Relaxed point defects in CsDySSe (R3m)

Each is one defect in a periodic cell, named by the atoms that it adds and removes. Nearby atoms may have rearranged, and its site needn't be the most stable one. Unless it was free, the lattice is the bulk crystal's, which may come from another functional.

One S vacancy (Cs12Dy12S11Se12, charge +2), loosely relaxed in r2SCAN+rVV10:
47
Lattice="-8.2473 2.3808 -8.169 -2.0618 -8.3327 -8.169 -10.3091 1.1904 8.169" pbc="T T T"
Cs -10.308 -5.949 -16.328
Se -12.295 -4.802 -13.62
Dy -10.296 -3.296 -12.297
S -6.217 -5.989 -10.719
S -12.313 -2.383 -10.719
S -8.299 -2.383 -10.719
Cs -4.139 -4.788 -8.17
Cs -16.515 -4.738 -8.186
Cs -10.271 -1.155 -8.165
Cs -6.218 -1.187 -8.17
Cs -12.403 -4.732 -8.105
Cs -8.226 -4.744 -8.098
Se -8.231 -7.148 -5.564
Se -14.463 -3.586 -5.556
Se -10.307 -3.551 -5.564
Se -12.489 -0.066 -5.632
Se -18.621 -3.607 -5.475
Se -6.169 -3.56 -5.547
Se -8.246 0.09 -5.448
Dy -10.569 1.044 -4.132
Dy -5.94 1.067 -4.129
Dy -6.178 -5.955 -3.958
Dy -10.283 -5.934 -3.97
Dy -8.249 -2.37 -3.958
Dy -14.368 -5.955 -3.944
Dy -16.516 -2.389 -3.942
Dy -12.414 -2.436 -3.948
Dy -4.122 -2.377 -3.923
Dy -14.504 1.183 -3.949
S -8.234 -4.752 -2.552
S -10.325 -1.156 -2.566
S -6.161 -1.135 -2.55
S -12.354 2.354 -2.566
S -12.358 -4.766 -2.529
S -14.457 -1.203 -2.536
S -2.05 -1.181 -2.537
S -16.493 2.397 -2.529
Cs -12.349 0.016 -0.077
Cs -10.299 -3.598 -0.018
Cs -6.226 -3.591 -0.041
Cs -4.076 0.019 0.004
Cs -8.244 -0.035 0.063
Se -12.364 -2.267 2.538
Se -14.331 1.143 2.538
Se -8.276 -2.396 2.612
Se -10.289 1.204 2.591
Dy -10.281 -1.129 4.225

One S vacancy (Cs12Dy12S11Se12, charge +1, atomic moments summing to 0.3 μB), loosely relaxed in r2SCAN+rVV10:
47
Lattice="-8.2473 2.3808 -8.169 -2.0618 -8.3327 -8.169 -10.3091 1.1904 8.169" pbc="T T T"
Cs -10.308 -5.949 -16.329
Dy -10.302 -3.445 -12.204
S -6.194 -5.968 -10.716
S -12.342 -2.377 -10.724
S -8.269 -2.376 -10.716
Cs -12.365 -4.757 -8.163
Cs -8.262 -4.766 -8.165
Cs -4.13 -4.776 -8.173
Cs -16.507 -4.743 -8.18
Cs -10.287 -1.169 -8.17
Cs -6.203 -1.186 -8.173
Se -8.242 -7.145 -5.571
Se -14.442 -3.576 -5.565
Se -10.31 -3.562 -5.572
Se -6.18 -3.567 -5.563
Se -12.403 -0.017 -5.579
Se -4.088 -7.159 -5.507
Se -18.589 -3.587 -5.524
Se -8.247 0.043 -5.505
Dy -14.4 -5.953 -3.959
Dy -6.188 -5.954 -3.965
Dy -10.295 -5.94 -3.972
Dy -16.508 -2.385 -3.957
Dy -12.391 -2.413 -3.955
Dy -8.253 -2.378 -3.965
Dy -10.431 1.125 -4.036
Dy -6.074 1.137 -4.034
Dy -14.472 1.192 -3.956
Dy -4.124 -2.379 -3.944
S -10.318 -1.174 -2.552
S -6.171 -1.163 -2.555
S -12.365 2.37 -2.552
S -12.365 -4.765 -2.537
S -8.241 -4.755 -2.548
S -14.444 -1.195 -2.542
S -2.055 -1.183 -2.543
S -16.496 2.392 -2.539
Cs -10.301 -3.59 -0.012
Cs -6.201 -3.576 -0.018
Cs -12.365 0.006 -0.031
Cs -8.246 0.008 0.005
Cs -4.096 0.012 -0.001
Se -12.363 -2.355 2.581
Se -8.258 -2.383 2.603
Se -14.408 1.188 2.582
Se -10.296 1.2 2.593
Dy -10.296 -1.158 4.21

One Se vacancy (Cs12Dy12S12Se11, charge +2), relaxed in r2SCAN+rVV10:
47
Lattice="-8.2473 2.3808 -8.169 -2.0618 -8.3327 -8.169 -10.3091 1.1904 8.169" pbc="T T T"
Dy -10.514 -3.466 -11.972
S -10.243 -5.914 -10.788
S -6.259 -5.912 -10.816
S -8.25 -2.463 -10.817
S -12.44 -2.34 -10.665
Cs -16.484 -4.774 -8.257
Cs -12.378 -4.78 -8.151
Cs -8.247 -4.76 -8.19
Cs -4.156 -4.778 -8.175
Cs -10.272 -1.174 -8.164
Cs -6.216 -1.21 -8.174
Cs -14.437 -1.194 -8.135
Se -8.254 -7.145 -5.591
Se -4.053 -7.112 -5.561
Se -10.314 -3.575 -5.591
Se -6.187 -3.573 -5.581
Se -14.495 -3.548 -5.559
Se -12.349 0.012 -5.575
Se -8.187 0.047 -5.56
Dy -10.337 -5.967 -3.985
Dy -14.442 -5.946 -3.983
Dy -6.238 -5.946 -3.996
Dy -12.32 -2.376 -3.992
Dy -8.268 -2.428 -3.996
Dy -4.121 -2.377 -4.009
Dy -14.403 1.233 -3.992
Dy -10.294 1.2 -3.98
Dy -16.282 -2.258 -3.81
Dy -6.196 0.96 -3.802
S -12.383 -4.756 -2.56
S -8.265 -4.771 -2.556
S -10.289 -1.188 -2.563
S -2.073 -1.195 -2.572
S -16.496 2.367 -2.562
S -12.36 2.398 -2.562
S -6.187 -1.27 -2.494
S -14.352 -1.144 -2.497
Cs -10.313 -3.559 -0.086
Cs -12.358 0.007 0.017
Cs -8.269 0.007 0.018
Cs -4.092 0.024 0.005
Se -12.371 -2.455 2.606
Se -8.259 -2.445 2.61
Se -14.496 1.229 2.604
Se -10.329 1.178 2.598
Dy -10.31 -1.202 4.186
Cs -10.314 1.185 8.075

One Cs vacancy (Cs11Dy12S12Se12, charge -1), relaxed in r2SCAN+rVV10:
47
Lattice="-8.2473 2.3808 -8.169 -2.0618 -8.3327 -8.169 -10.3091 1.1904 8.169" pbc="T T T"
Dy -10.311 -3.581 -12.122
S -10.306 -5.953 -10.672
S -6.167 -5.955 -10.71
S -12.363 -2.357 -10.697
S -8.241 -2.365 -10.713
Cs -16.658 -4.762 -8.177
Cs -12.383 -4.733 -8.177
Cs -8.222 -4.748 -8.18
Cs -10.216 -1.044 -8.175
Se -8.217 -7.142 -5.598
Se -14.455 -3.573 -5.59
Se -6.17 -3.563 -5.577
Se -10.292 -3.549 -5.6
Se -12.366 0 -5.557
Se -4.094 -7.158 -5.535
Se -18.58 -3.585 -5.529
Se -8.243 0.03 -5.532
Dy -14.417 -5.958 -3.973
Dy -10.306 -5.951 -3.987
Dy -6.161 -5.961 -3.972
Dy -16.506 -2.391 -3.968
Dy -12.372 -2.402 -3.977
Dy -8.244 -2.359 -3.971
Dy -4.1 -2.371 -3.972
Dy -14.451 1.194 -3.977
Dy -6.189 1.193 -3.953
Dy -10.301 1.195 -3.948
S -12.36 -4.769 -2.596
S -8.236 -4.759 -2.565
S -2.044 -1.182 -2.589
S -16.492 2.392 -2.597
S -14.432 -1.194 -2.547
S -10.32 -1.207 -2.527
S -6.16 -1.197 -2.531
S -12.393 2.379 -2.527
Cs -14.355 -3.689 -0.006
Cs -10.388 -3.715 -0.01
Cs -6.18 -3.571 -0.009
Cs -12.389 -0.013 -0.005
Cs -8.228 -0.029 -0.008
Cs -3.95 0.004 -0.007
Cs -16.555 0.123 -0.009
Se -12.359 -2.394 2.599
Se -8.26 -2.404 2.578
Se -14.439 1.199 2.597
Se -10.3 1.192 2.567
Dy -10.302 -1.176 4.198

One Dy vacancy (Cs12Dy11S12Se12, charge -3), relaxed in r2SCAN+rVV10:
47
Lattice="-8.2473 2.3808 -8.169 -2.0618 -8.3327 -8.169 -10.3091 1.1904 8.169" pbc="T T T"
Dy -10.307 -3.576 -12.143
S -10.305 -5.953 -10.69
S -6.227 -5.949 -10.728
S -12.311 -2.376 -10.713
S -8.261 -2.424 -10.729
Cs -16.547 -4.746 -8.283
Cs -4.239 -4.741 -8.167
Cs -6.224 -1.308 -8.169
Cs -14.288 -1.111 -8.151
Cs -10.262 -1.122 -8.17
Cs -12.336 -4.772 -8.1
Cs -8.303 -4.798 -8.091
Se -8.132 -7.194 -5.606
Se -4.089 -7.151 -5.565
Se -18.55 -3.573 -5.597
Se -14.46 -3.566 -5.623
Se -10.291 -3.455 -5.607
Se -8.232 0.027 -5.567
Se -6.188 -3.578 -5.538
Se -12.348 0.011 -5.515
Dy -14.346 -5.943 -3.998
Dy -12.338 -2.465 -3.974
Dy -16.497 -2.387 -3.973
Dy -4.116 -2.381 -3.973
Dy -10.298 1.19 -3.963
Dy -6.185 1.188 -3.973
Dy -14.487 1.254 -3.972
Dy -6.266 -5.962 -3.942
Dy -8.293 -2.453 -3.943
S -14.447 -1.205 -2.597
S -2.056 -1.191 -2.564
S -10.31 -1.173 -2.507
S -6.149 -1.147 -2.545
S -12.353 2.364 -2.509
S -12.604 -4.652 -2.441
S -8.002 -4.624 -2.406
S -16.513 2.12 -2.441
Cs -12.299 -7.108 -0.113
Cs -10.317 -3.632 -0.115
Cs -12.468 -0.061 -0.026
Cs -4.04 0.001 -0.004
Cs -8.235 0.029 0.07
Se -8.253 -2.415 2.546
Se -10.425 1.117 2.524
Se -12.382 -2.423 2.584
Se -14.473 1.192 2.583
Dy -10.252 -1.128 4.173

One Dy vacancy (Cs12Dy11S12Se12, charge -2, atomic moments summing to 0.6 μB), relaxed in r2SCAN+rVV10:
47
Lattice="-8.2473 2.3808 -8.169 -2.0618 -8.3327 -8.169 -10.3091 1.1904 8.169" pbc="T T T"
Dy -10.308 -3.577 -12.152
S -10.302 -5.956 -10.702
S -6.233 -5.949 -10.72
S -12.318 -2.375 -10.727
S -8.265 -2.429 -10.721
Cs -16.546 -4.743 -8.28
Cs -6.214 -1.295 -8.153
Cs -14.324 -1.13 -8.163
Cs -10.265 -1.115 -8.21
Cs -8.308 -4.802 -8.098
Cs -12.366 -4.747 -8.142
Cs -4.226 -4.744 -8.148
Se -8.132 -7.237 -5.606
Se -4.097 -7.153 -5.569
Se -18.554 -3.578 -5.593
Se -14.461 -3.56 -5.605
Se -10.334 -3.428 -5.6
Se -8.238 0.007 -5.57
Se -6.195 -3.582 -5.539
Se -12.353 -0.002 -5.535
Dy -14.378 -5.905 -3.954
Dy -16.511 -2.391 -3.976
Dy -4.108 -2.379 -3.984
Dy -10.297 1.192 -3.963
Dy -6.184 1.188 -3.98
Dy -6.246 -5.963 -3.944
Dy -12.388 -2.438 -3.927
Dy -8.271 -2.437 -3.928
Dy -14.485 1.212 -3.945
S -14.463 -1.208 -2.562
S -6.147 -1.154 -2.555
S -2.047 -1.186 -2.576
S -8.035 -4.647 -2.454
S -10.312 -1.173 -2.513
S -12.353 2.358 -2.518
S -12.593 -4.651 -2.445
S -16.506 2.129 -2.447
Cs -12.297 -7.107 -0.109
Cs -10.312 -3.638 -0.111
Cs -12.434 -0.043 -0.031
Cs -8.227 -0.002 0.035
Cs -4.035 -0.004 -0.03
Se -12.357 -2.396 2.583
Se -8.251 -2.416 2.56
Se -14.434 1.201 2.582
Se -10.358 1.165 2.561
Dy -10.235 -1.165 4.213

One interstitial S atom (Cs12Dy12S13Se12, charge -2), relaxed in r2SCAN+rVV10:
49
Lattice="-8.2473 2.3808 -8.169 -2.0618 -8.3327 -8.169 -10.3091 1.1904 8.169" pbc="T T T"
Dy -10.235 -3.592 -12.254
S -10.286 -5.938 -10.794
S -6.162 -5.882 -10.745
S -11.945 -2.569 -10.668
S -8.172 -2.397 -10.748
Cs -8.307 -4.8 -8.252
Cs -16.446 -4.826 -8.217
Cs -12.347 -4.779 -8.215
Cs -10.251 -1.188 -8.173
Cs -14.398 -1.175 -7.752
Se -6.213 -3.588 -5.786
Se -18.43 -3.498 -5.706
Se -8.245 -7.14 -5.586
Se -4.129 -7.129 -5.586
Se -14.394 -3.625 -5.553
Se -10.305 -3.573 -5.584
Se -8.239 -0.013 -5.586
Se -12.318 0.029 -5.518
Dy -10.415 -6.015 -4.079
Dy -6.166 1.264 -4.086
Dy -14.488 -5.996 -3.976
Dy -16.465 -2.368 -3.984
Dy -12.331 -2.403 -3.959
Dy -14.429 1.237 -3.96
Dy -10.255 1.222 -3.982
Dy -6.207 -5.832 -3.876
Dy -8.155 -2.461 -3.877
Dy -4.267 -2.464 -3.818
S -12.451 -4.781 -2.583
S -14.4 -1.171 -2.571
S -16.55 2.319 -2.582
S -8.712 -5.03 -2.487
S -6.244 -3.604 -2.545
S -10.288 -1.183 -2.55
S -2.083 -1.2 -2.516
S -6.134 -0.726 -2.495
S -12.352 2.396 -2.548
Cs -12.334 -7.122 -0.038
Cs -14.406 -3.584 -0.034
Cs -10.341 -3.498 -0.047
Cs -16.492 0.028 -0.034
Cs -12.411 -0.023 -0.035
Cs -8.25 0.03 -0.046
Cs -4.089 0.047 -0.001
Se -10.431 1.119 2.537
Se -12.42 -2.362 2.582
Se -8.275 -2.323 2.62
Se -14.439 1.136 2.583
Dy -10.377 -1.216 4.194

One interstitial S atom (Cs12Dy12S13Se12, charge -1, atomic moments summing to 0.7 μB), loosely relaxed in r2SCAN+rVV10:
49
Lattice="-8.2473 2.3808 -8.169 -2.0618 -8.3327 -8.169 -10.3091 1.1904 8.169" pbc="T T T"
Dy -10.246 -3.576 -12.224
S -10.256 -5.923 -10.746
S -6.161 -5.907 -10.74
S -12.066 -2.457 -10.714
S -8.2 -2.384 -10.739
Cs -16.437 -4.793 -8.189
Cs -8.269 -4.778 -8.229
Cs -12.358 -4.74 -8.228
Cs -10.255 -1.167 -8.181
Cs -14.27 -1.115 -7.692
Se -6.192 -3.575 -5.743
Se -18.458 -3.515 -5.664
Se -8.24 -7.16 -5.61
Se -4.114 -7.128 -5.579
Se -10.323 -3.56 -5.612
Se -8.231 0.009 -5.584
Se -14.401 -3.613 -5.538
Se -12.273 0.055 -5.46
Dy -10.439 -6.029 -4.141
Dy -6.155 1.25 -4.057
Dy -14.477 -5.998 -3.976
Dy -16.469 -2.365 -3.971
Dy -8.218 -2.415 -3.967
Dy -6.206 -5.891 -3.944
Dy -4.257 -2.454 -3.875
Dy -12.334 -2.4 -3.944
Dy -14.429 1.233 -3.946
Dy -10.231 1.241 -3.948
S -12.408 -4.793 -2.591
S -14.403 -1.174 -2.559
S -10.274 -1.187 -2.551
S -16.54 2.361 -2.591
S -8.687 -5.038 -2.543
S -2.084 -1.207 -2.541
S -6.087 -0.876 -2.544
S -12.352 2.411 -2.547
S -6.596 -3.771 -2.441
Cs -8.214 -0.009 -0.06
Cs -12.335 -7.12 -0.037
Cs -14.395 -3.588 -0.037
Cs -10.291 -3.511 -0.028
Cs -16.49 0.038 -0.04
Cs -12.403 -0.021 -0.037
Cs -4.07 0.035 -0.007
Se -10.415 1.125 2.509
Se -12.406 -2.367 2.58
Se -8.26 -2.337 2.625
Se -14.435 1.149 2.579
Dy -10.367 -1.211 4.189

One interstitial Se atom (Cs12Dy12S12Se13, charge -2), loosely relaxed in r2SCAN+rVV10:
49
Lattice="-8.2473 2.3808 -8.169 -2.0618 -8.3327 -8.169 -10.3091 1.1904 8.169" pbc="T T T"
Dy -10.218 -3.605 -12.313
S -10.257 -5.921 -10.796
S -11.928 -2.578 -10.756
S -6.172 -5.897 -10.744
S -8.193 -2.397 -10.745
Cs -16.415 -4.759 -8.25
Cs -8.295 -4.793 -8.241
Cs -12.366 -4.743 -8.237
Cs -10.31 -1.188 -8.19
Cs -14.374 -1.167 -7.508
Se -6.212 -3.586 -5.734
Se -18.393 -3.478 -5.743
Se -8.242 -7.164 -5.609
Se -4.14 -7.142 -5.61
Se -10.325 -3.556 -5.611
Se -8.257 -0.016 -5.608
Se -14.396 -3.659 -5.498
Se -12.284 0.047 -5.444
Dy -10.442 -6.028 -4.15
Dy -6.17 1.288 -4.144
Dy -14.489 -6.019 -3.967
Dy -16.478 -2.374 -3.956
Dy -10.225 1.242 -3.969
Dy -6.21 -5.847 -3.877
Dy -8.173 -2.457 -3.88
Dy -12.322 -2.42 -3.93
Dy -14.437 1.251 -3.931
Dy -4.259 -2.457 -3.819
S -8.736 -5.046 -2.593
S -12.444 -4.796 -2.576
S -14.405 -1.175 -2.564
S -10.279 -1.177 -2.55
S -6.129 -0.702 -2.587
S -16.56 2.333 -2.579
S -2.094 -1.21 -2.507
S -12.345 2.403 -2.547
Se -6.253 -3.605 -2.308
Cs -10.267 -3.503 -0.082
Cs -8.224 -0.008 -0.07
Cs -12.327 -7.117 -0.044
Cs -14.419 -3.589 -0.028
Cs -16.503 0.02 -0.029
Cs -12.414 -0.024 -0.047
Cs -4.118 -0.004 -0.018
Se -10.451 1.107 2.498
Se -12.404 -2.362 2.552
Se -14.432 1.152 2.555
Se -8.299 -2.309 2.669
Dy -10.394 -1.209 4.199

One interstitial Se atom (Cs12Dy12S12Se13, charge -1, atomic moments summing to 0.7 μB), loosely relaxed in r2SCAN+rVV10:
49
Lattice="-8.2473 2.3808 -8.169 -2.0618 -8.3327 -8.169 -10.3091 1.1904 8.169" pbc="T T T"
Dy -10.24 -3.573 -12.238
S -10.239 -5.915 -10.742
S -6.163 -5.913 -10.735
S -12.054 -2.449 -10.744
S -8.207 -2.383 -10.736
Cs -8.265 -4.778 -8.228
Cs -16.42 -4.748 -8.207
Cs -12.377 -4.719 -8.244
Cs -10.271 -1.156 -8.189
Cs -14.197 -1.103 -7.529
Se -6.201 -3.577 -5.724
Se -18.449 -3.505 -5.676
Se -8.241 -7.18 -5.63
Se -4.119 -7.132 -5.577
Se -10.35 -3.553 -5.634
Se -8.239 0.02 -5.588
Se -14.404 -3.626 -5.512
Se -12.237 0.078 -5.405
Dy -10.473 -6.051 -4.194
Dy -6.147 1.261 -4.077
Dy -14.479 -6.005 -3.977
Dy -6.221 -5.9 -3.957
Dy -16.477 -2.371 -3.956
Dy -8.248 -2.408 -4.003
Dy -12.335 -2.403 -3.921
Dy -4.24 -2.444 -3.891
Dy -14.43 1.237 -3.926
Dy -10.215 1.255 -3.924
S -8.744 -5.091 -2.613
S -12.413 -4.801 -2.596
S -14.412 -1.178 -2.552
S -10.264 -1.193 -2.551
S -6.058 -0.854 -2.577
S -16.551 2.356 -2.597
S -2.084 -1.212 -2.548
S -12.352 2.427 -2.543
Se -6.636 -3.749 -2.28
Cs -10.229 -3.524 -0.057
Cs -12.41 -0.027 -0.053
Cs -8.198 -0.047 -0.078
Cs -12.327 -7.112 -0.045
Cs -14.399 -3.593 -0.034
Cs -16.497 0.037 -0.038
Cs -4.066 0.016 -0.01
Se -10.443 1.105 2.475
Se -12.396 -2.37 2.556
Se -8.261 -2.34 2.644
Se -14.43 1.156 2.556
Dy -10.369 -1.214 4.183

One interstitial Dy atom (Cs12Dy13S12Se12, charge +3), relaxed in r2SCAN+rVV10:
49
Lattice="-8.2473 2.3808 -8.169 -2.0618 -8.3327 -8.169 -10.3091 1.1904 8.169" pbc="T T T"
Dy -10.362 -3.651 -12.156
S -6.244 -6.071 -10.809
S -12.375 -2.375 -10.756
S -8.384 -2.369 -10.811
S -10.332 -5.966 -10.716
Cs -4.203 -5.409 -8.399
Cs -6.791 -0.94 -8.4
Cs -8.27 -4.774 -8.213
Cs -16.463 -4.705 -8.196
Cs -20.562 -4.732 -8.142
Cs -12.341 -4.615 -8.135
Cs -14.487 -1.22 -8.121
Cs -10.47 -1.172 -8.114
Se -6.07 -3.508 -5.737
Se -8.21 -7.161 -5.556
Se -4.143 -7.199 -5.57
Se -18.555 -3.571 -5.563
Se -10.305 -3.53 -5.555
Se -8.305 0.01 -5.569
Se -16.444 -0.037 -5.45
Se -14.441 -3.509 -5.45
Se -12.468 -0.056 -5.421
Dy -6.173 -5.98 -3.989
Dy -14.359 -5.934 -4.002
Dy -10.237 -5.911 -3.988
Dy -8.262 -2.358 -3.989
Dy -10.334 1.176 -3.981
Dy -6.279 1.183 -3.987
Dy -16.596 -2.438 -3.913
Dy -12.313 -2.417 -3.875
Dy -14.435 1.258 -3.873
Dy -4.089 -2.361 -3.728
S -12.325 -4.813 -2.567
S -8.167 -4.716 -2.61
S -10.224 -1.215 -2.558
S -6.182 -1.197 -2.586
S -16.516 2.446 -2.566
S -12.353 2.466 -2.555
S -2.021 -1.167 -2.55
S -14.421 -1.182 -1.863
Cs -11.78 0.337 -0.202
Cs -10.244 -3.572 -0.027
Cs -8.104 -0.046 0.034
Cs -4.187 -0.147 0.054
Dy -14.418 -1.178 0.985
Se -12.456 -2.324 2.436
Se -14.427 1.091 2.437
Se -10.243 1.23 2.606
Dy -10.257 -1.135 4.166

One interstitial Dy atom (Cs12Dy13S12Se12, charge +2, atomic moments summing to 0.5 μB), relaxed in r2SCAN+rVV10:
49
Lattice="-8.2473 2.3808 -8.169 -2.0618 -8.3327 -8.169 -10.3091 1.1904 8.169" pbc="T T T"
Dy -10.345 -3.633 -12.155
S -6.231 -6.054 -10.781
S -8.363 -2.368 -10.788
S -10.326 -5.961 -10.712
S -12.38 -2.384 -10.742
Cs -4.169 -5.333 -8.383
Cs -6.702 -0.945 -8.389
Cs -16.462 -4.755 -8.18
Cs -8.27 -4.769 -8.198
Cs -20.556 -4.73 -8.147
Cs -12.348 -4.647 -8.142
Cs -14.488 -1.223 -8.123
Cs -10.443 -1.179 -8.115
Se -6.076 -3.505 -5.73
Se -8.219 -7.172 -5.552
Se -4.133 -7.19 -5.574
Se -18.546 -3.565 -5.552
Se -10.321 -3.536 -5.554
Se -8.29 0.016 -5.571
Se -14.437 -3.522 -5.472
Se -16.45 -0.029 -5.467
Se -12.456 -0.048 -5.441
Dy -6.177 -5.974 -3.996
Dy -14.378 -5.943 -4.002
Dy -10.25 -5.918 -3.992
Dy -8.259 -2.365 -3.998
Dy -10.33 1.178 -3.985
Dy -6.256 1.191 -3.982
Dy -16.544 -2.411 -3.89
Dy -12.347 -2.406 -3.869
Dy -14.441 1.222 -3.86
Dy -4.097 -2.369 -3.726
S -12.328 -4.812 -2.564
S -8.178 -4.723 -2.606
S -10.228 -1.209 -2.567
S -6.193 -1.198 -2.572
S -16.519 2.442 -2.569
S -12.345 2.46 -2.564
S -2.02 -1.167 -2.53
S -14.473 -1.23 -2.062
Cs -11.866 0.29 -0.206
Cs -10.274 -3.555 -0.015
Cs -8.134 -0.037 0.026
Cs -4.18 -0.122 0.05
Dy -14.398 -1.141 0.967
Se -12.448 -2.313 2.485
Se -14.418 1.099 2.507
Se -10.256 1.222 2.6
Dy -10.278 -1.149 4.162

S in place of one Cs atom (Cs11Dy12S13Se12, charge +1), relaxed in r2SCAN+rVV10:
48
Lattice="-8.2473 2.3808 -8.169 -2.0618 -8.3327 -8.169 -10.3091 1.1904 8.169" pbc="T T T"
S -10.314 -4.953 -15.026
Se -12.197 -4.978 -13.798
Dy -10.299 -3.501 -12.029
S -6.262 -5.91 -10.828
S -8.23 -2.386 -10.75
S -10.312 -5.965 -10.73
S -12.367 -2.4 -10.735
Cs -16.585 -4.833 -8.261
Cs -12.392 -4.748 -8.193
Cs -8.237 -4.747 -8.207
Cs -14.412 -1.212 -8.165
Cs -10.215 -1.038 -8.191
Se -8.153 -7.124 -5.633
Se -18.731 -3.78 -5.635
Se -14.533 -3.57 -5.615
Se -10.311 -3.578 -5.623
Se -6.165 -3.601 -5.613
Se -12.337 -0.016 -5.577
Se -8.253 -0.048 -5.503
Dy -14.452 -5.964 -4.004
Dy -10.357 -5.98 -4.018
Dy -12.379 -2.448 -4.026
Dy -8.251 -2.438 -4.002
Dy -4.093 -2.393 -4.009
Dy -14.413 1.227 -4.039
Dy -6.275 -5.86 -3.928
Dy -16.374 -2.272 -3.902
Dy -10.288 1 -3.868
Dy -6.22 1.008 -3.879
S -12.384 -4.788 -2.627
S -8.258 -4.8 -2.561
S -14.415 -1.163 -2.551
S -2.062 -1.189 -2.626
S -16.469 2.378 -2.641
S -12.309 2.415 -2.648
S -10.324 -1.309 -2.52
S -6.176 -1.29 -2.518
Cs -10.355 -3.683 -0.051
Cs -14.412 -3.645 -0.07
Cs -4 -0.009 -0.102
Cs -12.399 -0.012 -0.009
Cs -8.229 -0.03 0.004
Cs -16.587 0.143 -0.018
Se -10.327 1.183 2.539
Se -12.363 -2.447 2.591
Se -8.256 -2.419 2.563
Se -14.472 1.17 2.587
Dy -10.299 -1.157 4.174

S in place of one Cs atom (Cs11Dy12S13Se12, charge +3), loosely relaxed in r2SCAN+rVV10:
48
Lattice="-8.2473 2.3808 -8.169 -2.0618 -8.3327 -8.169 -10.3091 1.1904 8.169" pbc="T T T"
S -10.332 -5.971 -14.72
Se -12.144 -4.92 -13.892
Dy -10.313 -3.441 -11.969
S -10.318 -5.96 -10.818
S -6.19 -5.896 -10.768
S -12.423 -2.394 -10.766
S -8.2 -2.416 -10.771
Cs -10.282 -1.098 -8.29
Cs -16.59 -4.813 -8.241
Cs -8.257 -4.768 -8.202
Cs -12.365 -4.728 -8.17
Cs -14.393 -1.169 -8.14
Se -18.839 -3.735 -5.727
Se -8.263 0.262 -5.718
Se -8.143 -7.116 -5.628
Se -14.515 -3.56 -5.61
Se -6.211 -3.587 -5.59
Se -10.235 -3.493 -5.625
Se -12.295 0.041 -5.573
Dy -12.343 -2.422 -4.052
Dy -14.449 1.236 -4.053
Dy -14.414 -5.966 -4.008
Dy -10.374 -5.991 -4.032
Dy -4.094 -2.364 -4.041
Dy -6.338 -5.874 -3.879
Dy -8.255 -2.55 -3.877
Dy -16.28 -2.26 -3.861
Dy -10.435 1.117 -3.769
Dy -6.07 1.118 -3.799
S -12.36 -4.764 -2.649
S -10.28 -1.232 -2.569
S -6.221 -1.229 -2.593
S -2.067 -1.195 -2.638
S -14.341 -1.138 -2.555
S -16.489 2.389 -2.65
S -12.39 2.43 -2.57
S -8.288 -4.786 -2.512
Cs -14.38 -3.625 -0.101
Cs -10.399 -3.631 -0.072
Cs -4.03 -0.025 -0.12
Cs -16.508 0.068 -0.104
Cs -12.391 -0.009 0.027
Cs -8.214 -0.012 0.001
Se -10.311 1.189 2.533
Se -12.384 -2.464 2.585
Se -8.276 -2.461 2.561
Se -14.508 1.219 2.584
Dy -10.31 -1.167 4.159

S in place of one Cs atom (Cs11Dy12S13Se12, charge -1), relaxed in r2SCAN+rVV10:
48
Lattice="-8.2473 2.3808 -8.169 -2.0618 -8.3327 -8.169 -10.3091 1.1904 8.169" pbc="T T T"
Dy -10.319 -3.548 -12.089
S -6.131 -5.932 -10.692
S -8.236 -2.351 -10.712
S -12.405 -2.316 -10.708
S -10.32 -5.935 -10.645
Cs -16.903 -4.778 -8.16
Cs -8.21 -4.756 -8.185
Cs -12.428 -4.702 -8.176
Cs -10.302 -1.201 -8.211
S -8.254 1.229 -7.571
Se -8.198 -7.14 -5.62
Se -14.475 -3.555 -5.618
Se -10.29 -3.558 -5.606
Se -6.188 -3.569 -5.594
Se -12.354 0.021 -5.555
Se -8.268 0.218 -5.577
Se -4.124 -7.108 -5.45
Se -18.579 -3.528 -5.457
Dy -10.324 -5.978 -4.017
Dy -14.406 -5.949 -4
Dy -6.189 -5.931 -3.959
Dy -16.491 -2.355 -3.963
Dy -12.381 -2.394 -4.004
Dy -8.246 -2.434 -3.992
Dy -4.122 -2.345 -3.995
Dy -14.469 1.198 -4.004
Dy -10.395 1.28 -3.88
Dy -6.122 1.279 -3.901
S -2.067 -1.185 -2.658
S -16.495 2.384 -2.655
S -12.353 -4.758 -2.624
S -8.276 -4.725 -2.569
S -14.399 -1.19 -2.566
S -10.276 -1.176 -2.593
S -6.222 -1.151 -2.598
S -12.458 2.419 -2.494
Cs -14.327 -3.72 0.002
Cs -10.414 -3.712 -0.001
Cs -6.182 -3.524 -0.02
Cs -16.48 -0.014 -0.043
Cs -12.408 -0.001 -0.007
Cs -8.203 -0.025 -0.02
Cs -3.723 -0.043 0.014
Se -10.31 1.194 2.533
Se -12.384 -2.382 2.591
Se -8.268 -2.402 2.557
Se -14.461 1.236 2.595
Dy -10.314 -1.177 4.197
